Relaxed structures from a DFT study of these cases:
- N on O's site near the interface of amorphous HfO2 on amorphous InGaZn4O7
- N on O's site with added H near the interface of amorphous HfO2 on amorphous InGaZn4O7

They can include metastable forms and reference structures, such as a clean host or a free molecule. Learned potentials proposed many of the starting structures, and made any amorphous part.

A periodic cell (Ga11HHf40In11NO156Zn44), relaxed in r2SCAN:
264
Lattice="11 0 0 0 11 0 0 0 26.5684" pbc="T T T"
O 4.412 8.62 0.099
O 2.978 6.471 0.65
O 10.965 7.123 0.561
In 1.504 2.531 0.855
O 6.784 8.988 0.924
O 9.744 9.502 0.9
Zn 7.347 7.131 1.128
Zn 0.18 10.799 1.056
O 6.194 5.562 1.311
Zn 2.884 8.38 1.385
O 5.19 0.011 1.487
Zn 5.858 1.843 1.469
O 1.314 4.496 1.488
O 1.887 9.971 1.5
In 8.009 10.541 1.568
O 10.857 1.601 1.99
Zn 4.422 5.958 1.965
Zn 3.355 0.073 2.16
Zn 10.219 7.938 2.213
O 7.773 1.487 2.26
O 2.65 1.863 2.485
Zn 5.556 9.218 2.517
O 5.31 3.329 2.561
Ga 9.287 2.379 2.746
O 8.878 4.145 2.668
Zn 6.901 4.368 2.712
O 8.455 7.272 2.789
O 4.283 7.821 2.8
Zn 1.499 5.2 3.246
O 7.116 9.985 3.577
Zn 0.969 1.863 3.687
O 3.465 5.476 3.675
O 0.143 6.531 3.673
In 3.732 3.192 3.832
O 10.316 9.169 3.965
O 4.105 10.503 3.971
In 9.032 5.714 4.126
Zn 5.891 0.25 4.429
O 1.699 3.538 4.418
Zn 8.254 8.682 4.424
O 9.932 1.882 4.47
Ga 3.733 7.17 4.493
O 7.068 4.871 4.636
O 2.259 8.367 4.731
Zn 10.212 10.956 4.744
Ga 0.459 7.94 4.831
O 1.35 0.37 5.01
O 5.098 2.003 5.023
Ga 2.79 10.114 5.146
Zn 6.369 3.34 5.509
O 8.223 7.212 5.67
O 5.042 7.449 5.73
Zn 0.949 4.569 5.935
O 9.975 4.95 5.867
Zn 9.516 3.036 6.079
Zn 6.489 6.151 6.086
O 9.027 10.49 6.188
O 6.168 10.848 6.443
O 2.195 5.897 6.485
Ga 1.314 1.367 6.645
O 0.054 7.879 6.613
Zn 4.664 1.139 6.799
O 7.776 2.432 6.805
Zn 5.369 9.053 6.765
O 0.315 2.903 6.938
O 5.371 4.513 6.888
O 3.478 9.997 6.884
Ga 7.795 0.531 7.065
O 2.961 1.866 7.208
In 9.416 6.592 7.322
Zn 10.331 9.604 7.384
Zn 3.675 5.164 7.488
Zn 1.699 7.204 7.828
N 0.692 10.992 7.776
O 7.639 5.525 8.012
In 6.592 3.637 8.418
O 6.306 8.346 8.357
O 5.393 1.91 8.501
Ga 2.415 10.264 8.476
Zn 0.651 3.89 8.662
O 10.784 5.661 8.718
O 9.386 8.416 8.756
O 8.201 0.248 8.867
O 3.572 6.779 8.852
O 2.57 4.153 8.983
Zn 3.342 2.363 9.116
O 1.591 8.686 9.07
Ga 0.401 0.995 9.33
Zn 4.551 8.318 9.445
In 6.691 6.445 9.614
O 4.034 10.154 9.633
H 9.483 10.932 9.648
O 10.708 2.587 9.776
In 7.582 9.327 9.78
Zn 5.357 0.638 9.905
O 2.136 0.818 9.919
O 5.345 4.875 10.046
In 10.9 8.816 10.32
O 10.246 10.873 10.326
O 7.358 3.211 10.447
Zn 8.002 1.426 10.5
In 3.302 5.473 10.485
Ga 10.255 5.847 10.452
O 8.422 6.148 10.879
O 6.015 7.982 10.868
O 4.177 2.084 10.981
O 6.76 10.966 11.041
O 0.428 7.024 11.229
Zn 5.567 3.409 11.396
O 8.889 8.929 11.462
In 3.187 10.876 11.567
Zn 10.747 2.572 11.723
Zn 8.388 4.322 11.689
O 10.378 4.488 11.709
O 1.441 9.725 11.944
O 2.277 4.537 12.096
O 3.676 6.866 12.12
Zn 2.022 7.906 12.19
O 9.026 1.54 12.253
Zn 9.376 10.618 12.264
Zn 2.753 2.601 12.351
Zn 8.287 7.418 12.54
Ga 5.135 7.919 12.591
O 4.65 9.705 12.607
O 0.988 1.787 12.947
Zn 6.309 10.763 12.944
Zn 0.544 5.429 13.031
O 5.117 4.014 13.195
O 3.685 0.935 13.404
O 6.537 7.014 13.418
O 8.153 4.076 13.584
Zn 3.434 5.091 13.638
O 6.508 1.602 13.745
Zn 0.984 10.843 13.725
O 1.38 7.078 13.816
Ga 8.245 2.242 13.859
O 9.509 6.657 13.875
O 10.168 9.937 13.88
Zn 6.458 5.08 13.999
Zn 10.735 8.088 14.34
O 7.151 9.579 14.252
O 2.926 3.17 14.386
O 10.914 4.26 14.612
Zn 4.052 10.251 14.614
Hf 4.777 2.232 14.669
O 4.502 8.18 14.732
O 2.169 9.701 14.873
Hf 1.107 2.674 14.963
O 9.307 1.508 15.162
Hf 9.268 5.241 15.336
Hf 2.57 7.689 15.441
Hf 8.714 10.305 15.379
O 3.095 5.73 15.456
Hf 6.487 7.826 15.536
O 0.962 0.835 15.587
O 7.249 5.877 15.616
O 4.735 0.666 15.992
O 5.082 3.735 16.045
O 8.444 8.335 16.114
O 8.19 3.743 16.233
O 0.634 7.947 16.169
O 7.5 0.474 16.512
O 10.226 9.99 16.627
O 1.804 3.29 16.791
Hf 1.294 10.261 16.867
O 5.38 6.574 17.019
O 5.858 9.108 17.001
Hf 3.364 4.603 17.136
O 9.809 6.017 17.108
Hf 8.712 2.051 17.23
O 2.891 8.774 17.197
Hf 6.596 4.709 17.383
Hf 10.083 8.019 17.472
Hf 5.827 0.073 17.659
O 1.935 0.683 18.073
O 10.239 3.506 18.062
Hf 4.461 7.92 18.198
O 10.154 1.023 18.283
O 7.238 2.866 18.339
O 2.964 6.221 18.304
Hf 0.897 2.293 18.506
O 4.883 4.269 18.503
O 7.683 5.804 18.735
O 0.317 9.382 18.653
O 8.732 8.662 18.91
O 7.503 0.302 18.977
O 4.73 9.874 18.971
O 5.076 1.484 19.194
O 2.317 3.796 19.19
Hf 9.567 5.101 19.181
O 0.268 6.825 19.3
Hf 9.359 10.596 19.566
O 5.632 7.412 19.83
Hf 4.184 3.225 20.091
Hf 1.836 5.667 20.077
Hf 7.211 1.988 20.319
Hf 7.657 7.681 20.297
O 8.651 3.637 20.381
Hf 1.07 8.771 20.38
O 0.631 1.993 20.512
O 2.755 7.563 20.598
O 2.393 10.307 20.57
Hf 4.353 10.967 20.559
O 10.95 4.663 20.733
O 8.988 1.12 20.835
O 8.98 6.396 20.933
O 5.894 3.411 21.105
O 10.877 10.342 21.054
O 3.332 1.666 21.185
O 3.558 4.981 21.187
O 8.35 9.512 21.277
O 6.166 0.513 21.417
Hf 10.014 2.74 21.57
Hf 4.69 7.377 21.67
Hf 1.581 0.718 21.844
O 4.712 9.441 21.892
O 10.957 7.978 22.059
O 6.712 7.98 22.158
O 1.404 5.938 22.311
Hf 10.216 5.894 22.47
O 5.742 5.878 22.627
O 7.857 2.536 22.654
Hf 6.606 10.034 22.706
O 10.841 1.15 22.949
O 1.727 3.242 22.949
Hf 9.9 9.867 22.858
Hf 6.543 4.069 22.97
O 1.619 9.718 23.011
Hf 2.946 4.668 23.14
O 10.301 3.943 23.203
O 8.279 5.492 23.438
O 3.567 7.289 23.359
Hf 1.534 7.702 23.472
O 8.293 10.896 23.534
O 4.625 3.481 23.623
O 2.373 0.99 23.782
O 8.845 8.273 23.786
Hf 7.121 7.082 24.101
O 5.735 0.602 24.224
Hf 0.544 2.466 24.497
O 10.954 6.724 24.483
O 6.073 8.896 24.492
Hf 7.767 1.506 24.645
O 10.778 9.685 24.755
Hf 4.076 1.885 24.853
Zn 9.148 4.143 24.902
O 2.453 5.681 24.852
O 7.193 3.579 24.964
Hf 1.851 10.433 25.006
O 9.554 2.098 25.106
O 5.609 6.108 25.241
O 2.147 8.409 25.293
Hf 3.924 7.153 25.46
O 2.409 2.92 25.582
O 10.995 4.111 25.744
Hf 9.856 8.106 25.661
O 3.674 0.029 25.76
O 8.188 7.017 25.92
O 0.837 0.886 26.053
Hf 5.58 10.192 26.053
O 7.333 0.352 26.274
Zn 5.936 4.406 26.271
O 5.129 2.608 26.372
Hf 1.101 5.647 26.415

A periodic cell (Ga11HHf40In11NO156Zn44), relaxed in r2SCAN:
264
Lattice="11 0 0 0 11 0 0 0 26.5684" pbc="T T T"
O 4.407 8.63 0.106
O 2.965 6.489 0.648
O 10.962 7.138 0.575
In 1.442 2.571 0.831
O 6.784 8.987 0.89
O 9.723 9.509 0.901
Zn 0.138 10.825 1.032
Zn 7.329 7.123 1.106
O 6.157 5.57 1.323
Zn 2.842 8.396 1.348
Zn 5.865 1.839 1.439
O 1.855 9.992 1.432
O 5.172 0.012 1.485
O 1.305 4.527 1.496
In 7.991 10.543 1.562
O 10.813 1.623 1.986
Zn 4.39 5.991 1.966
Zn 3.317 0.098 2.1
Zn 10.196 7.945 2.212
O 7.743 1.485 2.273
Zn 5.531 9.205 2.45
O 2.595 1.884 2.458
O 5.313 3.296 2.576
Ga 9.247 2.397 2.746
O 8.843 4.163 2.667
Zn 6.867 4.381 2.717
O 8.425 7.276 2.778
O 4.24 7.849 2.807
Zn 1.471 5.218 3.255
O 7.073 9.98 3.543
Zn 0.931 1.889 3.674
O 3.437 5.497 3.68
O 0.115 6.536 3.697
In 3.689 3.203 3.776
O 4.005 10.539 3.926
O 10.279 9.162 3.951
In 8.983 5.73 4.125
Zn 5.798 0.262 4.332
O 1.672 3.55 4.446
Zn 8.199 8.671 4.393
O 9.88 1.897 4.473
Ga 3.704 7.199 4.494
O 7.021 4.864 4.647
Zn 10.139 10.955 4.691
Ga 0.422 7.951 4.847
O 2.229 8.388 4.792
O 1.247 0.376 4.992
O 4.986 1.999 5.036
Ga 2.726 10.16 5.134
Zn 6.274 3.334 5.492
O 8.168 7.226 5.667
O 4.984 7.419 5.775
Zn 0.859 4.607 5.933
O 9.906 4.965 5.867
Zn 9.414 3.064 6.071
Zn 6.464 6.12 6.12
O 9.02 10.507 6.188
O 6.122 10.8 6.296
O 2.127 5.885 6.54
Ga 1.073 1.335 6.626
O 10.994 7.877 6.617
H 2.889 2.91 6.743
Zn 5.488 9.01 6.734
Zn 4.59 1.034 6.77
O 7.679 2.424 6.763
O 0.218 2.929 6.941
O 5.301 4.481 6.902
O 3.448 10.229 6.867
Ga 7.712 0.513 6.96
O 2.811 1.984 7
In 9.364 6.598 7.334
Zn 10.283 9.602 7.416
Zn 3.682 5.291 7.512
N 0.639 10.979 7.802
Zn 1.566 7.161 7.897
O 7.594 5.493 7.978
In 6.521 3.578 8.432
O 6.342 8.316 8.35
O 5.178 1.896 8.466
Ga 2.409 10.275 8.5
Zn 0.633 3.871 8.702
O 10.815 5.687 8.707
O 7.697 0.242 8.764
O 9.39 8.396 8.767
O 3.578 6.764 8.9
O 2.577 4.101 8.975
O 1.593 8.699 9.066
Zn 3.364 2.354 9.277
Ga 0.313 0.902 9.416
Zn 4.591 8.31 9.437
Zn 5.687 0.455 9.629
In 6.701 6.411 9.62
O 4.124 10.163 9.58
O 2.162 0.799 9.814
O 10.701 2.56 9.792
In 7.684 9.31 9.811
O 5.38 4.801 10.063
Zn 8.269 1.303 10.427
O 7.391 3.071 10.391
In 10.912 8.912 10.366
O 10.176 10.886 10.425
In 3.343 5.429 10.511
Ga 10.286 5.895 10.456
O 8.435 6.095 10.856
O 6.05 7.962 10.853
O 4.144 2.074 11.089
O 6.876 10.958 11.095
O 0.455 7.085 11.208
Zn 5.645 3.292 11.429
O 8.923 8.874 11.515
In 3.356 10.95 11.518
Zn 8.429 4.233 11.62
O 10.422 4.51 11.686
Zn 10.784 2.586 11.751
O 1.598 9.784 11.931
O 2.288 4.561 12.118
O 3.724 6.86 12.122
Zn 2.082 7.938 12.166
O 9.079 1.59 12.293
Zn 9.435 10.63 12.263
Zn 2.769 2.63 12.415
Zn 8.32 7.363 12.543
Ga 5.179 7.926 12.574
O 4.724 9.713 12.598
O 1.027 1.805 12.971
Zn 0.554 5.457 13.043
Zn 6.385 10.767 12.954
O 5.152 4.004 13.192
O 6.567 7.019 13.42
O 3.722 0.915 13.471
O 8.186 4.097 13.548
Zn 3.481 5.103 13.642
Zn 1.073 10.849 13.687
O 6.546 1.611 13.777
O 1.417 7.112 13.792
Ga 8.28 2.268 13.871
O 9.567 6.649 13.875
O 10.226 9.959 13.885
Zn 6.494 5.082 13.981
Zn 10.768 8.108 14.329
O 7.173 9.583 14.295
O 2.961 3.183 14.413
O 10.938 4.263 14.62
Zn 4.09 10.246 14.607
Hf 4.812 2.222 14.692
O 4.533 8.195 14.741
O 2.197 9.716 14.895
Hf 1.135 2.682 14.981
O 9.333 1.522 15.182
Hf 9.293 5.247 15.34
Hf 2.593 7.702 15.43
Hf 8.76 10.317 15.376
O 3.118 5.743 15.457
Hf 6.522 7.838 15.534
O 0.99 0.849 15.607
O 7.276 5.885 15.612
O 4.775 0.675 16.03
O 5.109 3.749 16.057
O 8.486 8.334 16.114
O 8.206 3.746 16.224
O 0.658 7.937 16.166
O 7.544 0.461 16.538
O 10.258 9.992 16.635
O 1.83 3.304 16.811
Hf 1.323 10.267 16.869
O 5.396 6.561 17.023
O 5.894 9.094 17.022
Hf 3.393 4.614 17.132
O 9.83 6.014 17.12
Hf 8.74 2.058 17.228
O 2.913 8.766 17.202
Hf 6.611 4.711 17.377
Hf 10.11 8.022 17.469
Hf 5.859 0.062 17.669
O 1.96 0.684 18.092
O 10.257 3.506 18.07
Hf 4.482 7.917 18.194
O 10.171 1.023 18.294
O 7.259 2.864 18.337
O 2.982 6.216 18.322
Hf 0.919 2.292 18.511
O 4.901 4.268 18.513
O 7.699 5.813 18.744
O 0.344 9.377 18.656
O 8.759 8.66 18.918
O 7.514 0.291 19.003
O 4.742 9.872 18.977
O 5.099 1.485 19.211
O 2.329 3.789 19.218
Hf 9.581 5.102 19.184
O 0.286 6.822 19.318
Hf 9.374 10.598 19.569
O 5.641 7.404 19.835
Hf 4.198 3.221 20.093
Hf 1.855 5.665 20.081
Hf 7.221 1.985 20.318
Hf 7.669 7.67 20.286
O 8.659 3.637 20.388
Hf 1.079 8.764 20.383
O 0.64 1.988 20.519
O 2.762 7.56 20.617
O 2.405 10.299 20.587
Hf 4.365 10.964 20.563
O 10.957 4.661 20.745
O 8.998 1.12 20.845
O 8.992 6.394 20.939
O 5.908 3.411 21.112
O 10.888 10.336 21.059
O 3.343 1.661 21.194
O 3.578 4.99 21.2
O 8.36 9.51 21.288
O 6.177 0.511 21.428
Hf 10.025 2.739 21.57
Hf 4.698 7.37 21.671
Hf 1.59 0.715 21.847
O 4.729 9.432 21.889
O 10.962 7.976 22.074
O 6.727 7.966 22.153
O 1.412 5.936 22.323
Hf 10.228 5.889 22.468
O 7.865 2.532 22.668
O 5.746 5.878 22.654
Hf 6.623 10.021 22.694
O 1.735 3.239 22.938
Hf 9.906 9.867 22.86
O 10.843 1.146 22.952
Hf 6.548 4.065 22.972
O 1.617 9.721 23.032
Hf 2.952 4.665 23.143
O 10.313 3.938 23.215
O 8.289 5.485 23.441
O 3.576 7.308 23.367
Hf 1.542 7.704 23.478
O 8.296 10.888 23.549
O 4.629 3.479 23.626
O 2.362 0.993 23.796
O 8.847 8.269 23.794
Hf 7.126 7.074 24.095
O 5.731 0.604 24.233
Hf 0.545 2.469 24.482
O 10.965 6.721 24.505
O 6.071 8.89 24.488
Hf 7.77 1.51 24.638
O 10.771 9.691 24.77
Hf 4.066 1.889 24.853
Zn 9.149 4.143 24.907
O 2.465 5.688 24.854
O 7.188 3.581 24.973
Hf 1.84 10.435 25.025
O 9.552 2.105 25.11
O 5.614 6.117 25.258
O 2.141 8.409 25.305
Hf 3.931 7.164 25.456
O 2.404 2.932 25.574
Hf 9.851 8.107 25.663
O 3.669 0.034 25.766
O 0.001 4.106 25.766
O 8.194 6.998 25.92
Hf 5.578 10.199 26.029
O 0.821 0.906 26.051
O 7.314 0.376 26.285
Zn 5.92 4.41 26.268
O 5.109 2.622 26.377
Hf 1.096 5.67 26.404

A periodic cell (Ga11HHf40In11NO156Zn44), relaxed in r2SCAN:
264
Lattice="11 0 0 0 11 0 0 0 26.5684" pbc="T T T"
O 4.418 8.641 0.103
O 2.975 6.5 0.642
O 10.97 7.139 0.575
In 1.45 2.562 0.836
O 6.813 8.993 0.876
O 9.742 9.511 0.903
Zn 0.171 10.813 1.048
Zn 7.358 7.127 1.113
O 6.191 5.567 1.308
Zn 5.899 1.838 1.418
Zn 2.862 8.401 1.355
O 5.194 0.013 1.488
O 1.322 4.524 1.484
O 1.871 9.987 1.513
In 8.012 10.547 1.561
Zn 4.418 5.987 1.925
O 10.839 1.611 2.003
Zn 3.348 0.116 2.083
Zn 10.204 7.943 2.217
O 7.769 1.475 2.299
Zn 5.573 9.203 2.44
O 2.617 1.888 2.461
O 5.344 3.295 2.552
O 8.877 4.142 2.689
Zn 6.903 4.373 2.696
Ga 9.279 2.377 2.772
O 8.439 7.276 2.795
O 4.294 7.843 2.778
Zn 1.472 5.207 3.244
O 3.458 5.49 3.641
O 7.075 9.977 3.559
Zn 0.961 1.883 3.697
O 0.102 6.502 3.697
In 3.718 3.231 3.753
O 4.026 10.567 3.942
O 10.302 9.151 3.971
In 9.008 5.718 4.142
Zn 5.816 0.275 4.338
O 1.706 3.556 4.431
Ga 3.742 7.178 4.442
Zn 8.238 8.693 4.427
O 9.934 1.871 4.497
O 7.04 4.892 4.616
O 2.217 8.333 4.625
Zn 10.166 10.936 4.751
Ga 0.422 7.906 4.855
O 1.287 0.36 5.019
O 5.037 2.059 5.013
Ga 2.684 10.099 5.012
Zn 6.36 3.364 5.501
O 8.174 7.222 5.692
O 5.007 7.439 5.736
Zn 0.956 4.606 5.949
O 9.959 4.944 5.893
Zn 9.531 3.034 6.1
Zn 6.471 6.119 6.104
O 8.914 10.419 6.133
O 6.042 10.846 6.334
O 2.154 5.955 6.546
O 0.005 7.877 6.626
Ga 1.194 1.287 6.695
O 7.749 2.422 6.735
Zn 5.701 8.973 6.664
Zn 4.682 1.287 6.764
H 3.113 8.646 6.807
O 3.238 9.609 6.809
O 0.391 2.921 6.937
O 5.354 4.527 6.894
Ga 7.698 0.519 6.954
In 9.392 6.58 7.345
O 2.903 1.19 7.41
Zn 10.212 9.576 7.42
Zn 3.673 5.237 7.499
N 0.489 10.981 7.819
O 7.642 5.501 8.021
Zn 1.528 7.13 8.013
O 6.348 8.323 8.353
O 5.276 1.996 8.488
In 6.581 3.638 8.456
Ga 2.345 10.416 8.506
Zn 0.665 3.862 8.726
O 10.876 5.708 8.726
O 7.692 0.243 8.753
O 9.374 8.369 8.787
O 2.61 4.081 8.947
O 3.556 6.782 8.892
O 1.588 8.762 9.089
Zn 3.313 2.275 9.199
Ga 0.197 0.917 9.422
Zn 4.555 8.364 9.407
O 4.08 10.234 9.52
Zn 5.656 0.5 9.63
In 6.708 6.454 9.63
O 10.626 2.598 9.779
In 7.685 9.339 9.824
O 2.004 0.796 9.958
O 5.4 4.839 10.067
Zn 8.248 1.316 10.436
O 7.395 3.09 10.422
In 10.917 8.954 10.385
O 10.069 10.897 10.436
In 3.361 5.423 10.494
Ga 10.282 5.916 10.466
O 6.008 8.002 10.836
O 8.433 6.11 10.868
O 4.117 2.063 11.033
O 6.847 10.979 11.087
O 0.438 7.11 11.216
Zn 5.616 3.284 11.4
O 8.898 8.88 11.533
In 3.3 10.948 11.514
Zn 8.425 4.25 11.638
Zn 10.764 2.595 11.747
O 10.419 4.526 11.693
O 1.553 9.764 11.966
O 2.283 4.56 12.09
O 3.712 6.85 12.127
Zn 2.069 7.923 12.166
O 9.064 1.602 12.311
Zn 9.391 10.637 12.287
Zn 2.753 2.628 12.383
Zn 8.306 7.371 12.556
Ga 5.158 7.937 12.563
O 4.686 9.722 12.582
Zn 6.351 10.779 12.946
O 1.007 1.82 12.972
Zn 0.552 5.457 13.046
O 5.139 4.001 13.174
O 6.543 7.026 13.41
O 3.71 0.933 13.453
O 8.177 4.111 13.565
Zn 3.47 5.113 13.623
Zn 1.044 10.859 13.693
O 6.532 1.618 13.78
O 1.404 7.108 13.8
Ga 8.264 2.279 13.88
O 9.552 6.662 13.884
O 10.203 9.967 13.897
Zn 6.474 5.086 13.975
Zn 10.759 8.118 14.322
O 7.149 9.595 14.287
O 2.946 3.199 14.399
O 10.929 4.275 14.624
Zn 4.069 10.262 14.6
Hf 4.795 2.236 14.679
O 4.514 8.211 14.736
O 2.182 9.727 14.898
Hf 1.125 2.691 14.973
O 9.318 1.534 15.192
Hf 9.28 5.255 15.339
O 3.115 5.754 15.446
Hf 2.581 7.712 15.431
Hf 8.734 10.325 15.377
Hf 6.5 7.846 15.526
O 0.975 0.859 15.606
O 7.26 5.895 15.606
O 4.754 0.687 16.023
O 5.103 3.762 16.046
O 8.463 8.347 16.113
O 8.195 3.758 16.234
O 0.642 7.959 16.165
O 7.521 0.477 16.532
O 10.233 10.009 16.641
O 1.827 3.312 16.807
Hf 1.304 10.277 16.865
O 5.384 6.573 17.02
O 5.875 9.106 17.013
Hf 3.387 4.623 17.117
O 9.817 6.027 17.121
Hf 8.728 2.065 17.23
O 2.897 8.774 17.206
Hf 6.602 4.722 17.375
Hf 10.09 8.036 17.461
Hf 5.841 0.073 17.66
O 1.949 0.69 18.088
O 10.252 3.518 18.068
Hf 4.469 7.927 18.193
O 10.164 1.037 18.296
O 7.249 2.877 18.34
O 2.972 6.22 18.312
Hf 0.914 2.302 18.506
O 4.891 4.274 18.504
O 7.691 5.823 18.747
O 0.324 9.389 18.655
O 8.745 8.669 18.916
O 7.511 0.303 18.993
O 4.738 9.879 18.976
O 5.092 1.492 19.206
O 2.322 3.794 19.22
Hf 9.575 5.109 19.18
O 0.288 6.835 19.323
Hf 9.37 10.605 19.563
O 5.635 7.41 19.83
Hf 4.194 3.228 20.086
Hf 1.855 5.673 20.073
Hf 7.217 1.991 20.312
Hf 7.662 7.672 20.28
O 8.654 3.643 20.387
Hf 1.073 8.767 20.375
O 0.635 1.996 20.517
O 2.765 7.569 20.604
O 2.401 10.305 20.575
Hf 4.361 10.971 20.561
O 10.953 4.669 20.742
O 8.994 1.124 20.844
O 8.992 6.402 20.934
O 5.903 3.415 21.109
O 10.884 10.342 21.056
O 3.338 1.668 21.189
O 3.58 5.003 21.191
O 8.356 9.517 21.288
O 6.174 0.517 21.425
Hf 10.02 2.743 21.567
Hf 4.696 7.376 21.664
Hf 1.587 0.718 21.835
O 4.726 9.439 21.888
O 10.959 7.983 22.073
O 6.724 7.97 22.15
O 1.413 5.948 22.318
Hf 10.231 5.893 22.457
O 7.866 2.536 22.667
O 5.741 5.883 22.652
Hf 6.622 10.026 22.689
O 1.743 3.259 22.948
Hf 9.9 9.872 22.853
O 10.847 1.152 22.951
Hf 6.55 4.071 22.965
O 1.627 9.727 23.018
Hf 2.963 4.683 23.137
O 10.315 3.942 23.211
O 8.29 5.492 23.431
O 3.572 7.312 23.36
Hf 1.539 7.712 23.475
O 4.634 3.486 23.626
O 8.294 10.891 23.552
O 2.368 1.003 23.783
O 8.846 8.276 23.795
Hf 7.129 7.078 24.093
O 5.733 0.606 24.235
Hf 0.551 2.478 24.48
O 10.97 6.726 24.504
O 6.071 8.894 24.486
Hf 7.775 1.52 24.635
Hf 4.067 1.897 24.849
O 10.78 9.688 24.757
Zn 9.154 4.153 24.902
O 2.473 5.695 24.853
O 7.196 3.59 24.966
Hf 1.843 10.444 25.003
O 9.558 2.109 25.108
O 5.615 6.125 25.255
O 2.149 8.424 25.3
Hf 3.936 7.179 25.448
O 2.406 2.928 25.58
Hf 9.858 8.108 25.66
O 3.669 0.04 25.769
O 0.003 4.114 25.76
O 8.205 6.995 25.916
Hf 5.586 10.209 26.024
O 0.829 0.897 26.054
O 7.314 0.402 26.297
Zn 5.93 4.415 26.257
O 5.119 2.626 26.369
Hf 1.103 5.671 26.399
